Relaxed structures: P-3m1 BaMg2Bi2(0001) on P-3m1 Ge2As2Te5(0001)

3 cells of BaMg2Bi2(0001) on 4 of Ge2As2Te5(0001), with [01-10] along [11-20]; the film is strained by −2.3% and −2.3% in the plane and +1.7% along its normal. The learned potential PET-MAD placed the film on the substrate, for up to three pairs of terminations. DFT then relaxed up to 6 Å on each side of the interface, with the rest of the substrate held and the rest of the film rigid, and the same atoms of each slab alone.

The interface (16 As, 9 Ba, 18 Bi, 16 Ge, 18 Mg and 40 Te atoms), relaxed in r2SCAN+rVV10:
117
Lattice="8.222 0 0 -4.111 7.1205 0 0 0 71.68" pbc="T T F"
Te 2.057 1.187 7.72
Te 6.168 1.187 7.72
Te 0.001 4.747 7.72
Te 4.112 4.747 7.72
As 0.001 0.002 9.284
As 4.112 0.002 9.284
As -2.055 3.562 9.284
As 2.056 3.562 9.284
Te 0.004 2.375 11.11
Te 4.115 2.375 11.11
Te -2.051 5.935 11.11
Te 2.06 5.935 11.11
Ge 2.055 1.187 12.808
Ge 6.166 1.187 12.808
Ge 0 4.747 12.808
Ge 4.111 4.747 12.808
Te 0 0 14.582
Te 4.111 0 14.582
Te -2.055 3.56 14.582
Te 2.055 3.56 14.582
Ge 0 2.373 16.355
Ge 4.111 2.373 16.355
Ge -2.055 5.934 16.355
Ge 2.055 5.934 16.355
Te 2.055 1.187 18.057
Te 6.166 1.187 18.057
Te 0 4.747 18.057
Te 4.111 4.747 18.057
As 0 0 19.923
As 4.111 0 19.923
As -2.055 3.56 19.923
As 2.055 3.56 19.923
Te 0 2.373 21.457
Te 4.111 2.373 21.457
Te -2.055 5.934 21.457
Te 2.055 5.934 21.457
Te 2.055 1.187 24.592
Te 6.166 1.187 24.592
Te 0 4.747 24.592
Te 4.111 4.747 24.592
As 0 0 26.126
As 4.111 0 26.126
As -2.055 3.56 26.126
As 2.055 3.56 26.126
Te 0 2.373 27.992
Te 4.111 2.373 27.992
Te -2.055 5.934 27.992
Te 2.055 5.934 27.992
Ge 2.055 1.187 29.694
Ge 6.166 1.187 29.694
Ge 0 4.747 29.694
Ge 4.111 4.747 29.694
Te 0 0 31.467
Te 4.111 0 31.467
Te -2.055 3.56 31.467
Te 2.055 3.56 31.467
Ge 0 2.373 33.241
Ge 4.111 2.373 33.241
Ge -2.055 5.934 33.241
Ge 2.055 5.934 33.241
Te 6.192 1.172 34.929
Te 2.039 1.186 34.981
Te 4.124 4.7 34.963
Te 0.061 4.767 34.989
As 0.154 0.161 36.728
As 5.929 3.66 36.731
As 0.013 6.898 36.766
As 2.029 3.566 37.015
Te -2.041 5.913 38.325
Te 0.067 2.267 38.446
Te 4.178 2.469 38.448
Te 1.976 5.923 38.441
Mg 0.723 1.198 41.105
Mg 4.795 3.575 41.102
Mg 0.705 5.916 41.1
Bi 3.446 1.163 41.924
Bi -0.688 3.576 41.922
Bi 3.467 5.953 41.933
Ba 6.186 1.196 44.174
Ba 2.075 3.567 44.165
Ba -2.035 5.94 44.215
Bi 0.705 1.195 46.427
Bi 4.816 3.569 46.427
Bi 0.705 5.942 46.427
Mg 3.446 1.195 47.391
Mg -0.665 3.569 47.391
Mg 3.446 5.942 47.391
Mg 0.704 1.193 49.388
Mg 4.815 3.567 49.388
Mg 0.704 5.94 49.388
Bi 3.446 1.195 50.353
Bi -0.666 3.568 50.353
Bi 3.446 5.942 50.353
Ba 6.187 1.195 52.582
Ba 2.076 3.568 52.582
Ba -2.035 5.942 52.582
Bi 0.705 1.195 54.812
Bi 4.816 3.569 54.812
Bi 0.705 5.942 54.812
Mg 3.446 1.195 55.776
Mg -0.665 3.569 55.776
Mg 3.446 5.942 55.776
Mg 0.704 1.193 57.773
Mg 4.815 3.567 57.773
Mg 0.704 5.94 57.773
Bi 3.446 1.195 58.737
Bi -0.666 3.568 58.737
Bi 3.446 5.942 58.737
Ba 6.188 1.198 60.981
Ba 2.077 3.571 60.981
Ba -2.034 5.945 60.981
Bi 0.702 1.194 63.315
Bi 4.813 3.568 63.315
Bi 0.702 5.941 63.315
Mg 3.441 1.196 63.946
Mg -0.67 3.569 63.946
Mg 3.441 5.943 63.946

The strained slab of P-3m1 BaMg2Bi2(0001) alone (9 Ba, 18 Bi and 18 Mg atoms), relaxed in r2SCAN+rVV10:
45
Lattice="8.222 0 0 -4.111 7.1205 0 0 0 35.84" pbc="T T F"
Mg 0.687 1.199 6.555
Mg 4.798 3.571 6.554
Mg 0.686 5.945 6.554
Bi 3.429 1.197 7.186
Bi -0.682 3.57 7.192
Bi 3.429 5.943 7.184
Ba 6.169 1.199 9.524
Ba 2.061 3.574 9.521
Ba -2.052 5.948 9.52
Bi 0.688 1.203 11.767
Bi 4.798 3.576 11.767
Bi 0.688 5.95 11.767
Mg 3.428 1.202 12.731
Mg -0.683 3.576 12.731
Mg 3.428 5.949 12.731
Mg 0.686 1.201 14.728
Mg 4.797 3.574 14.728
Mg 0.686 5.948 14.728
Bi 3.428 1.202 15.692
Bi -0.683 3.576 15.692
Bi 3.428 5.949 15.692
Ba 6.169 1.202 17.922
Ba 2.058 3.576 17.922
Ba -2.053 5.949 17.922
Bi 0.688 1.203 20.151
Bi 4.798 3.576 20.151
Bi 0.688 5.95 20.151
Mg 3.428 1.202 21.115
Mg -0.683 3.576 21.115
Mg 3.428 5.949 21.115
Mg 0.686 1.201 23.113
Mg 4.797 3.574 23.113
Mg 0.686 5.948 23.113
Bi 3.428 1.202 24.077
Bi -0.683 3.576 24.077
Bi 3.428 5.949 24.077
Ba 6.17 1.205 26.321
Ba 2.059 3.579 26.321
Ba -2.052 5.952 26.321
Bi 0.685 1.202 28.654
Bi 4.795 3.575 28.654
Bi 0.685 5.949 28.654
Mg 3.423 1.203 29.286
Mg -0.688 3.577 29.286
Mg 3.423 5.95 29.286
